Relaxed structures: Pm-3m HoMg(110) on Pm-3m Ca3SnO(110)

3 cells of HoMg(110) on 2 of Ca3SnO(110), with [1-11] along [1-10]; the film is strained by +4.3% and +4.3% in the plane and −2.0% along its normal. The learned potential PET-MAD placed the film on the substrate, for up to three pairs of terminations. DFT then relaxed up to 6 Å on each side of the interface, with the rest of the substrate held and the rest of the film rigid, and the same atoms of each slab alone.

The interface (42 Ca, 15 Ho, 15 Mg, 14 O and 14 Sn atoms), relaxed in r2SCAN+rVV10:
100
Lattice="0 6.8006 0 -9.6175 0 0 0 0 50.4" pbc="T T F"
Ca -7.22 5.445 7.228
Ca -2.411 5.445 7.228
Ca -4.812 3.309 8.538
Ca -0.003 3.309 8.538
O -7.22 3.603 8.582
O -2.411 3.603 8.582
Sn -4.813 6.731 8.634
Sn -0.004 6.731 8.634
Ca -7.214 1.62 10.07
Ca -2.405 1.62 10.07
Ca -7.214 5.021 10.412
Ca -2.405 5.021 10.412
Ca -4.81 0.031 11.975
Ca -0.001 0.031 11.975
Sn -4.811 3.364 11.992
Sn -0.003 3.364 11.992
O -7.216 6.799 12.005
O -2.408 6.799 12.005
Ca -7.213 1.7 13.664
Ca -2.404 1.7 13.664
Ca -7.213 5.101 13.664
Ca -2.404 5.101 13.664
Sn -4.809 0 15.364
Sn 0 0 15.364
O -7.213 3.4 15.364
Ca -4.809 3.4 15.364
O -2.404 3.4 15.364
Ca 0 3.4 15.364
Ca -7.213 1.7 17.064
Ca -2.404 1.7 17.064
Ca -7.213 5.101 17.064
Ca -2.404 5.101 17.064
O -7.213 0 18.764
Ca -4.809 0 18.764
O -2.404 0 18.764
Ca 0 0 18.764
Sn -4.809 3.4 18.764
Sn 0 3.4 18.764
Ca -7.213 1.7 20.464
Ca -2.404 1.7 20.464
Ca -7.213 5.101 20.464
Ca -2.404 5.101 20.464
Sn -4.809 0 22.164
Sn 0 0 22.164
O -7.213 3.4 22.164
Ca -4.809 3.4 22.164
O -2.404 3.4 22.164
Ca 0 3.4 22.164
Ca -7.213 1.7 23.865
Ca -2.404 1.7 23.865
Ca -7.213 5.101 23.865
Ca -2.404 5.101 23.865
O -7.218 6.791 25.543
Ca -9.612 0.028 25.566
Ca -4.809 0.024 25.575
Sn -4.8 3.371 25.55
Sn -0.003 3.362 25.56
O -2.395 6.795 25.563
Ca -7.223 4.999 27.121
Ca -2.387 4.99 27.113
Ca -7.211 1.635 27.423
Ca -2.398 1.619 27.437
O -7.204 3.482 28.774
O -2.398 3.53 28.837
Ca -4.768 3.269 29.01
Sn -4.852 6.784 28.984
Ca -0.023 3.213 29.083
Sn -9.564 6.744 29.06
Ca -7.19 5.034 30.336
Ca -2.436 5.294 30.292
Ho -5.652 0.956 31.967
Ho -9.301 0.335 32.288
Mg -9.139 3.665 32.631
Ho -2.593 2.353 32.678
Mg -5.331 4.247 32.818
Mg -2.684 5.877 33.193
Mg -7.414 5.827 34.743
Ho -7.341 2.409 35.027
Ho -4.367 0.379 35.22
Mg -0.98 1.206 35.184
Mg -4.064 3.682 35.295
Ho -0.907 4.568 35.303
Ho -8.985 0.157 37.775
Mg -5.779 1.29 37.775
Ho -2.573 2.424 37.775
Mg -8.985 3.557 37.775
Ho -5.779 4.69 37.775
Mg -2.573 5.824 37.775
Ho -4.178 0.157 40.45
Mg -0.967 1.294 40.368
Ho -7.384 2.424 40.45
Mg -4.173 3.56 40.368
Ho -0.972 4.691 40.45
Mg -7.378 5.827 40.368
Ho -8.99 0.156 42.896
Ho -2.578 2.423 42.896
Ho -5.784 4.69 42.896
Mg -5.781 1.293 43.072
Mg -8.987 3.56 43.072
Mg -2.575 5.827 43.072

The strained slab of Pm-3m HoMg(110) alone (15 Ho and 15 Mg atoms), relaxed in r2SCAN+rVV10:
30
Lattice="0 6.8006 0 -9.6175 0 0 0 0 24" pbc="T T F"
Mg -5.765 1.3 6.739
Mg -8.971 3.569 6.736
Mg -2.558 5.831 6.736
Ho -8.972 0.168 6.975
Ho -2.558 2.429 6.975
Ho -5.765 4.699 6.974
Ho -4.16 0.164 9.333
Ho -7.369 2.435 9.333
Ho -0.956 4.7 9.332
Mg -0.956 1.3 9.464
Mg -4.161 3.564 9.461
Mg -7.367 5.836 9.462
Ho -8.969 0.166 12.004
Mg -5.764 1.3 12.004
Ho -2.558 2.433 12.004
Mg -8.969 3.567 12.004
Ho -5.764 4.7 12.004
Mg -2.558 5.834 12.004
Mg -0.951 1.303 14.597
Mg -4.157 3.57 14.597
Mg -7.363 5.837 14.597
Ho -4.163 0.167 14.679
Ho -7.369 2.433 14.679
Ho -0.957 4.7 14.679
Ho -8.975 0.166 17.126
Ho -2.563 2.433 17.126
Ho -5.769 4.7 17.126
Mg -5.766 1.303 17.302
Mg -8.972 3.57 17.302
Mg -2.56 5.836 17.302
